Relaxed crystal structures

NbNi12Sn3 (P4/mmm), relaxed in r2SCAN:
{"group": "P4/mmm", "cell": {"a": 3.681, "c": 14.659}, "sites": [["Nb", "1a", 0, 0, 0], ["Ni", "1c", 0.5, 0.5, 0], ["Ni", "1d", 0.5, 0.5, 0.5], ["Ni", "2h", 0.5, 0.5, 0.2466], ["Ni", "4i", 0, 0.5, 0.1197], ["Ni", "4i", 0, 0.5, 0.3738], ["Sn", "1b", 0, 0, 0.5], ["Sn", "2g", 0, 0, 0.2495]]}

NbNi2B2 (C2/m), relaxed in r2SCAN:
{"group": "C2/m", "cell": {"a": 8.528, "b": 3.092, "c": 3.873, "beta": 103.71}, "sites": [["Nb", "2a", 0, 0, 0], ["Ni", "4i", 0.3506, 0, 0.4278], ["B", "4i", 0.2706, 0, 0.8919]]}
